Relaxed point defects in Gd2VO2Se2 (C2/m)

Each is one defect in a periodic cell, named by the atoms that it adds and removes. Nearby atoms may have rearranged, and its site needn't be the most stable one. Unless it was free, the lattice is the bulk crystal's, which may come from another functional.

One V vacancy (Gd20O20Se20V9, net moment 2.3 μB), relaxed in r2SCAN:
69
Lattice="-1.8099 -9.4559 -5.9967 2.1079 1.888 -11.7099 13.5533 5.6726 -11.1534" pbc="T T T"
Gd 13.11 -1.9 -24.497
Gd 13.109 1.873 -24.48
O 13.731 3.761 -23.44
V 9.92 -1.887 -23.141
O 11.897 -1.905 -22.561
O 11.887 1.901 -22.548
Gd 12.453 -0.008 -21.53
Gd 12.479 3.793 -21.515
Se 9.403 -3.778 -21.294
Se 9.392 -0.004 -21.296
Se 6.535 -3.786 -19.285
Se 12.339 -1.757 -19.047
Se 12.285 1.941 -18.983
Se 12.259 5.717 -18.989
Gd 9.305 -1.911 -18.759
Gd 9.22 1.899 -18.774
O 4.045 -5.662 -17.999
O 9.71 -3.783 -17.808
O 9.824 0.025 -17.73
O 9.774 3.791 -17.743
V 6.042 -1.9 -17.437
V 11.751 0.015 -17.151
V 11.753 3.817 -17.154
O 8.008 -1.876 -16.856
O 8.014 1.88 -16.845
O 13.728 3.794 -16.557
Gd 2.738 -5.697 -16.095
Gd 8.672 -3.782 -15.888
Gd 8.576 -0.013 -15.798
Gd 8.562 3.769 -15.804
Se 5.497 -3.781 -15.587
Se 5.518 -0.012 -15.605
Se 11.218 1.911 -15.325
Se 11.143 -1.778 -15.245
Se 2.708 -0.117 -13.615
Se 2.633 -3.806 -13.535
Se 8.333 -1.883 -13.255
Se 8.355 1.886 -13.273
Gd 5.289 -5.664 -13.056
Gd 5.275 -1.882 -13.062
Gd 5.179 1.886 -12.972
Gd 11.113 3.802 -12.765
O 0.124 -5.689 -12.303
O 5.837 -3.776 -12.015
O 5.843 -0.019 -12.004
V 2.098 -5.712 -11.706
V 2.1 -1.91 -11.709
V 7.81 0.005 -11.423
V 7.831 3.78 -11.432
O 4.078 -5.686 -11.117
O 4.027 -1.921 -11.13
O 4.141 1.888 -11.051
O 9.806 3.767 -10.861
Gd 4.632 -3.794 -10.086
Gd 4.546 0.015 -10.101
Se 1.592 -7.612 -9.871
Se 1.566 -3.836 -9.877
Se 1.512 -0.139 -9.813
Se 7.316 1.891 -9.574
Se 4.459 -1.891 -7.564
Se 4.448 1.883 -7.566
Gd 1.372 -5.688 -7.345
Gd 1.398 -1.887 -7.33
O 1.964 -3.796 -6.312
O 1.954 0.01 -6.299
V 3.931 -0.008 -5.719
O 0.12 -5.656 -5.42
Gd 0.742 -3.768 -4.38
Gd 0.741 0.005 -4.363
